Relaxed structures: P41212 MgAs4(101) on P42/mnm TiO2(100)

1 cell of MgAs4(101) on 7 of TiO2(100), with [010] along [01-1]; the film is strained by +4.2% and +0.8% in the plane and −1.6% along its normal. The learned potential PET-MAD placed the film on the substrate, for up to three pairs of terminations. DFT then relaxed up to 6 Å on each side of the interface, with the rest of the substrate held and the rest of the film rigid, and the same atoms of each slab alone.

The interface (80 As, 20 Mg, 112 O and 56 Ti atoms), relaxed in r2SCAN+rVV10:
268
Lattice="2.9574 4.5875 0 -14.787 9.175 0 0 0 57.6" pbc="T T F"
O -0.002 1.715 6.689
O -8.874 6.302 6.689
O -5.917 6.302 6.689
O -2.959 6.302 6.689
O -0.002 6.302 6.689
O -11.831 10.89 6.689
O -8.874 10.89 6.689
Ti -1.482 2.211 7.664
Ti -10.354 6.798 7.664
Ti -7.397 6.798 7.664
Ti -4.44 6.798 7.664
Ti -1.482 6.798 7.664
Ti -13.312 11.386 7.664
Ti -10.354 11.386 7.664
O -2.955 3.413 8.446
O 0.003 3.413 8.446
O -11.827 8 8.446
O -8.869 8 8.446
O -5.912 8 8.446
O -2.955 8 8.446
O -11.827 12.588 8.446
O -1.478 1.005 9.032
O -7.393 5.592 9.032
O -4.435 5.592 9.032
O -1.478 5.592 9.032
O -13.307 10.18 9.032
O -10.35 10.18 9.032
O -7.392 10.18 9.032
Ti -5.924 4.555 9.906
Ti -2.967 4.555 9.906
Ti -0.01 4.555 9.906
Ti -11.839 9.142 9.906
Ti -8.882 9.142 9.906
Ti -5.924 9.142 9.906
Ti -11.839 13.73 9.906
O -4.437 3.74 10.8
O -1.479 3.74 10.8
O 1.478 3.74 10.8
O -13.309 8.327 10.8
O -10.352 8.327 10.8
O -7.394 8.327 10.8
O -4.437 8.327 10.8
O 0 1.45 11.314
O -8.872 6.037 11.314
O -5.914 6.037 11.314
O -2.957 6.037 11.314
O 0 6.037 11.314
O -11.829 10.625 11.314
O -8.872 10.625 11.314
Ti -1.479 2.294 12.219
Ti 1.479 2.294 12.219
Ti -10.351 6.881 12.219
Ti -7.394 6.881 12.219
Ti -4.436 6.881 12.219
Ti -1.479 6.881 12.219
Ti -10.351 11.469 12.219
O -2.957 3.192 13.117
O 0 3.192 13.117
O -11.83 7.779 13.117
O -8.872 7.779 13.117
O -5.915 7.779 13.117
O -2.957 7.779 13.117
O -11.83 12.367 13.117
O -7.394 5.485 13.615
O -4.436 5.485 13.615
O -1.479 5.485 13.615
O 1.479 5.485 13.615
O -13.308 10.073 13.615
O -10.351 10.073 13.615
O -7.394 10.073 13.615
Ti 0 0 14.513
Ti -5.915 4.588 14.513
Ti -2.957 4.588 14.513
Ti 0 4.588 14.513
Ti -11.83 9.175 14.513
Ti -8.872 9.175 14.513
Ti -5.915 9.175 14.513
O -4.436 3.689 15.411
O -1.479 3.689 15.411
O 1.479 3.69 15.411
O -13.308 8.277 15.411
O -10.351 8.277 15.411
O -7.394 8.277 15.411
O -4.436 8.277 15.411
O 0 1.396 15.909
O -8.872 5.983 15.909
O -5.915 5.983 15.909
O -2.957 5.983 15.909
O 0 5.983 15.909
O -11.83 10.571 15.909
O -8.872 10.571 15.909
Ti -1.479 2.294 16.806
Ti 1.479 2.294 16.806
Ti -10.351 6.881 16.806
Ti -7.394 6.881 16.806
Ti -4.436 6.881 16.806
Ti -1.479 6.881 16.806
Ti -10.351 11.469 16.806
O -2.957 3.192 17.704
O 0 3.192 17.704
O -11.83 7.779 17.704
O -8.872 7.779 17.704
O -5.915 7.779 17.704
O -2.957 7.779 17.704
O -11.83 12.367 17.704
O -7.394 5.485 18.202
O -4.436 5.485 18.202
O -1.479 5.485 18.202
O 1.479 5.485 18.202
O -13.308 10.073 18.202
O -10.351 10.073 18.202
O -7.394 10.073 18.202
Ti 0 0 19.1
Ti -5.915 4.588 19.1
Ti -2.957 4.588 19.1
Ti 0 4.588 19.1
Ti -11.83 9.175 19.1
Ti -8.872 9.175 19.1
Ti -5.915 9.175 19.1
O -4.444 3.714 20.022
O -1.475 3.706 19.998
O 1.486 3.708 20.007
O -13.303 8.309 20.023
O -10.345 8.318 20.026
O -7.403 8.31 20.007
O -4.439 8.306 20.013
O -0.002 1.414 20.523
O -8.89 6.021 20.53
O -5.915 6.011 20.511
O -0.009 5.996 20.546
O -11.812 10.591 20.538
O -8.867 10.609 20.535
O -2.945 5.989 20.551
Ti -13.332 11.417 21.348
Ti -1.534 2.31 21.424
Ti -4.404 6.803 21.396
Ti -10.357 6.906 21.385
Ti -7.386 6.883 21.355
Ti -1.435 6.936 21.444
Ti -10.347 11.444 21.427
O -2.949 3.295 22.279
O 0.03 3.3 22.252
O -11.832 7.896 22.307
O -8.849 7.882 22.345
O -5.922 7.881 22.255
O -2.993 7.858 22.323
O -11.831 12.447 22.331
O -7.384 5.675 22.81
O -1.444 1.079 22.888
O -4.502 5.674 22.91
O -1.449 5.661 22.918
O -13.324 10.265 22.876
O -10.322 10.267 22.91
O -7.425 10.287 22.866
Ti -5.931 9.217 23.452
Ti -0.011 4.535 23.553
Ti -11.789 13.701 23.627
Ti -5.917 4.515 23.655
Ti -11.816 9.102 23.671
Ti -8.864 9.093 23.715
Ti -2.895 4.595 23.853
O -1.386 3.8 24.564
O -4.481 3.871 24.558
O -10.342 8.558 24.64
O -13.312 8.632 24.675
O -7.277 8.7 24.739
O -4.571 8.777 24.73
O 1.461 4.059 24.777
As -2.828 6.304 25.958
Mg -5.848 8.873 26.341
Mg 0.992 3.532 26.577
As -9.926 6.654 27.034
As -4.064 4.501 27.116
As -0.992 5.219 27.326
As -9.265 10.569 27.56
As -6.357 4.795 27.898
As -13.112 8.156 28.245
As -2.012 1.821 28.397
As -6.621 7.158 28.397
As -12.416 11.951 28.715
As -2.779 5.34 28.981
As -8.979 7.076 29.192
As -9.36 9.441 29.746
As -2.943 3.233 30.122
As 1.313 4.556 30.083
Mg -2.801 7.939 30.161
Mg -12.077 9.665 30.419
As -5.533 7.825 30.475
Mg -7.133 9.928 31.292
As 0.117 1.093 31.397
As -5.765 5.751 31.712
Mg -1.029 3.62 31.868
As -2.11 6.167 32.115
As -11.545 7.556 32.1
As -10.868 11.466 32.724
As -7.868 5.793 32.989
As -8.148 8.164 33.431
As -3.364 2.665 33.499
As -4.124 6.351 33.493
As -11.791 13.638 33.553
As 0.713 3.69 33.976
As -10.527 8.031 34.254
As -4.404 4.373 34.894
As -10.877 10.361 34.887
Mg -4.237 8.83 35.118
As -0.231 5.534 35.281
As -7.016 8.76 35.502
Mg -13.573 10.743 35.644
Mg -8.614 10.866 36.366
As -1.412 2.083 36.496
As -7.304 6.706 36.743
Mg -2.568 4.575 36.899
As -3.649 7.122 37.146
As -13.084 8.511 37.131
As -12.407 12.421 37.755
As -9.407 6.748 38.02
As -4.903 3.62 38.53
As -5.662 7.305 38.524
As -9.687 9.119 38.462
As 1.457 5.418 38.585
As -0.826 4.645 39.007
As -12.066 8.986 39.285
As -5.943 5.328 39.925
As -12.416 11.316 39.918
Mg -5.776 9.785 40.149
As -1.77 6.489 40.312
As -8.555 9.715 40.533
Mg -0.325 2.523 40.675
Mg -10.153 11.821 41.397
As -2.951 3.038 41.527
As -8.842 7.661 41.774
Mg -4.107 5.53 41.931
As 0.164 0.291 42.163
As -5.187 8.076 42.178
As 0.841 4.2 42.787
As -10.946 7.703 43.051
As -11.226 10.074 43.493
As -6.442 4.575 43.562
As -0.081 6.373 43.616
As -7.201 8.26 43.555
As -2.365 5.6 44.038
As -13.604 9.941 44.316
As 0.832 3.096 44.949
As -7.482 6.283 44.956
Mg -7.315 10.739 45.18
As -3.309 7.444 45.344
As -10.094 10.67 45.564
Mg -1.856 3.413 45.69
Mg -11.817 12.682 46.521
As -4.516 3.936 46.656
As -10.369 8.62 46.768
Mg -5.683 6.551 46.894
As -1.327 1.218 47.206
As -6.63 9.122 47.272
As -0.61 4.926 47.734
As -12.529 8.832 47.938
As -8.714 9.227 48.545
As -7.877 5.79 48.561
As -1.612 6.984 48.566
As -12.649 11.117 48.655
As -4.056 6.929 49.05
As -0.172 1.643 49.363
Mg -11.297 7.118 49.38
As -0.503 3.993 49.98
Mg -3.083 3.91 50.129
As -8.802 7.401 50.14
As -7.031 4.422 50.426
As -4.884 5.539 50.959

The strained slab of P41212 MgAs4(101) alone (80 As and 20 Mg atoms), relaxed in r2SCAN+rVV10:
100
Lattice="2.9574 4.5875 0 -14.787 9.175 0 0 0 38.4" pbc="T T F"
As -3.918 8.122 6.771
As -3.983 5.706 7.308
As -0.5 5.418 7.595
Mg -6.222 9.017 7.574
As -10.154 6.815 7.708
Mg 0.312 3.018 8.325
As -9.461 10.626 8.323
As -5.916 4.828 8.643
As -13.196 8.269 8.984
As -1.829 1.696 9.17
As -2.359 5.578 9.154
As -6.91 7.046 9.172
As -12.355 11.953 9.772
As -9.253 7.039 9.95
As -2.799 3.522 10.447
As -9.366 9.428 10.492
Mg -2.609 7.863 10.835
As 1.355 4.571 11.001
As -5.528 7.748 11.06
Mg -12.104 9.595 11.161
Mg -7.152 9.858 12.013
As 0.156 1.146 12.179
As -5.763 5.721 12.392
Mg -1.028 3.59 12.548
As -2.108 6.137 12.795
As -11.544 7.526 12.78
As -10.867 11.436 13.405
As -7.867 5.763 13.669
As -8.147 8.134 14.111
As -3.363 2.635 14.179
As -4.122 6.321 14.173
As -11.789 13.608 14.234
As 0.714 3.66 14.656
As -10.525 8.001 14.934
As -4.403 4.343 15.574
As -10.876 10.331 15.567
Mg -4.236 8.8 15.798
As -0.23 5.504 15.961
As -7.015 8.73 16.182
Mg -13.572 10.713 16.324
Mg -8.613 10.836 17.046
As -1.411 2.053 17.176
As -7.302 6.676 17.423
Mg -2.567 4.545 17.58
As -3.647 7.092 17.827
As -13.083 8.481 17.811
As -12.406 12.39 18.436
As -9.406 6.718 18.7
As -9.686 9.089 19.142
As -4.902 3.59 19.21
As -5.661 7.275 19.204
As 1.459 5.388 19.265
As -0.825 4.615 19.687
As -12.064 8.956 19.966
As -5.942 5.298 20.605
As -12.415 11.286 20.598
Mg -5.774 9.755 20.829
As -1.768 6.459 20.993
As -8.554 9.685 21.213
Mg -0.324 2.493 21.355
Mg -10.152 11.791 22.077
As -2.95 3.008 22.207
As -8.841 7.631 22.454
Mg -4.106 5.5 22.611
As 0.166 0.261 22.843
As -5.186 8.046 22.858
As 0.842 4.17 23.467
As -10.945 7.673 23.731
As -6.441 4.545 24.242
As -7.2 8.23 24.236
As -11.225 10.044 24.174
As -0.08 6.343 24.296
As -2.363 5.57 24.718
As -13.603 9.911 24.997
As 0.833 3.066 25.63
As -7.481 6.253 25.636
Mg -7.313 10.709 25.86
As -3.307 7.414 26.024
As -10.092 10.64 26.244
Mg -1.855 3.383 26.37
Mg -11.816 12.652 27.201
As -4.515 3.906 27.336
As -10.367 8.59 27.448
Mg -5.681 6.521 27.574
As -1.326 1.188 27.887
As -6.628 9.092 27.953
As -0.609 4.896 28.414
As -12.528 8.802 28.619
As -7.876 5.76 29.241
As -1.611 6.954 29.246
As -8.712 9.197 29.226
As -12.648 11.087 29.336
As -4.055 6.899 29.73
As -0.171 1.613 30.043
Mg -11.296 7.088 30.06
As -0.501 3.963 30.66
Mg -3.082 3.88 30.809
As -8.801 7.371 30.82
As -7.029 4.392 31.106
As -4.883 5.509 31.639
